Relaxed structures from a DFT study of these cases:
- Ir in place of one Cu atom 1.0 Å below the Al-terminated θ-CuAl2(001) surface
- Ir in place of one Cu atom 3.5 Å below the Al-terminated θ-CuAl2(001) surface

They can include metastable forms, forms that only their symmetry keeps from distorting, and reference structures, such as a clean host or a free molecule. Many lattices were held, and may come from another functional. Learned potentials proposed many of the starting structures, and made any amorphous part.

A slab (48 Al, 19 Cu and 1 Ir atoms), relaxed in rev-vdW-DF2 with the first 24 atoms held:
68
Lattice="8.5418 0 0 0 8.5418 0 0 0 25.7" pbc="T T F"
Al 2.135 0.783 5.5
Al 5.054 2.135 5.5
Al 7.758 2.135 5.5
Al 2.135 3.488 5.5
Al 6.406 5.054 5.5
Al 0.783 6.406 5.5
Al 3.488 6.406 5.5
Al 6.406 7.758 5.5
Cu 0 0 6.717
Cu 4.271 0 6.717
Cu 0 4.271 6.717
Cu 4.271 4.271 6.717
Al 6.406 0.783 7.934
Al 0.783 2.135 7.934
Al 3.488 2.135 7.934
Al 6.406 3.488 7.934
Al 2.135 5.054 7.934
Al 5.054 6.406 7.934
Al 7.758 6.406 7.934
Al 2.135 7.758 7.934
Cu 0 0 9.15
Cu 4.271 0 9.15
Cu 0 4.271 9.15
Cu 4.271 4.271 9.15
Al 2.129 0.786 10.356
Al 5.056 2.143 10.356
Al 7.769 2.131 10.356
Al 2.141 3.499 10.356
Al 6.401 5.044 10.355
Al 0.772 6.412 10.356
Al 3.486 6.401 10.356
Al 6.413 7.757 10.356
Cu 4.271 0.001 11.538
Cu 0 0.002 11.57
Cu 0 4.272 11.552
Cu 4.271 4.273 11.57
Al 6.413 0.777 12.761
Al 0.776 2.124 12.768
Al 3.496 2.144 12.762
Al 6.393 3.497 12.769
Al 2.149 5.049 12.768
Al 5.047 6.401 12.762
Al 7.766 6.422 12.768
Al 2.128 7.768 12.762
Cu 4.271 0.002 13.935
Cu 0 4.273 13.937
Cu 0 0.003 14.021
Cu 4.271 4.274 14.022
Al 2.15 0.786 15.139
Al 5.055 2.123 15.139
Al 3.487 6.424 15.14
Al 6.392 7.761 15.139
Al 7.758 2.14 15.192
Al 2.134 3.489 15.192
Al 6.408 5.058 15.192
Al 0.784 6.408 15.192
Cu 4.271 0.003 16.392
Cu 0 0.003 16.518
Ir 0.001 4.275 16.501
Cu 4.271 4.274 16.519
Al 6.362 0.713 17.506
Al 3.56 2.094 17.506
Al 0.909 2.154 17.468
Al 6.423 3.364 17.468
Al 2.12 5.185 17.469
Al 7.633 6.393 17.469
Al 4.982 6.453 17.506
Al 2.179 7.836 17.507

A slab (48 Al, 19 Cu and 1 Ir atoms), relaxed in rev-vdW-DF2 with the first 24 atoms held:
68
Lattice="8.5418 0 0 0 8.5418 0 0 0 25.7" pbc="T T F"
Al 2.135 0.783 5.5
Al 5.054 2.135 5.5
Al 7.758 2.135 5.5
Al 2.135 3.488 5.5
Al 6.406 5.054 5.5
Al 0.783 6.406 5.5
Al 3.488 6.406 5.5
Al 6.406 7.758 5.5
Cu 0 0 6.717
Cu 4.271 0 6.717
Cu 0 4.271 6.717
Cu 4.271 4.271 6.717
Al 6.406 0.783 7.934
Al 0.783 2.135 7.934
Al 3.488 2.135 7.934
Al 6.406 3.488 7.934
Al 2.135 5.054 7.934
Al 5.054 6.406 7.934
Al 7.758 6.406 7.934
Al 2.135 7.758 7.934
Cu 0 0 9.15
Cu 4.271 0 9.15
Cu 0 4.271 9.15
Cu 4.271 4.271 9.15
Al 6.395 7.756 10.35
Al 2.146 0.784 10.351
Al 5.048 2.128 10.366
Al 7.757 2.147 10.35
Al 2.128 3.493 10.366
Al 6.414 5.047 10.367
Al 0.784 6.395 10.351
Al 3.492 6.413 10.366
Cu 0 0.001 11.495
Cu 4.27 4.271 11.549
Cu 4.27 0 11.574
Cu 0 4.271 11.574
Al 3.485 2.13 12.748
Al 6.411 3.486 12.749
Al 2.129 5.056 12.749
Al 5.056 6.411 12.748
Al 6.428 0.771 12.786
Al 0.77 2.114 12.788
Al 7.771 6.429 12.786
Al 2.113 7.772 12.787
Cu 4.27 4.271 13.941
Cu 4.27 0 13.994
Ir 8.541 0.001 14.044
Cu -0.001 4.272 13.996
Al 5.063 2.143 15.135
Al 2.143 3.479 15.136
Al 6.397 5.064 15.136
Al 3.477 6.398 15.135
Al 2.124 0.775 15.214
Al 7.768 2.126 15.216
Al 0.772 6.418 15.215
Al 6.414 7.768 15.213
Cu 4.269 4.271 16.367
Cu 4.268 0 16.469
Cu 8.541 4.272 16.472
Cu 8.539 0.001 16.701
Al 6.352 0.947 17.468
Al 0.949 2.187 17.47
Al 3.577 2.171 17.495
Al 6.369 3.575 17.493
Al 2.17 4.97 17.491
Al 4.96 6.371 17.494
Al 7.588 6.356 17.468
Al 2.184 7.597 17.469
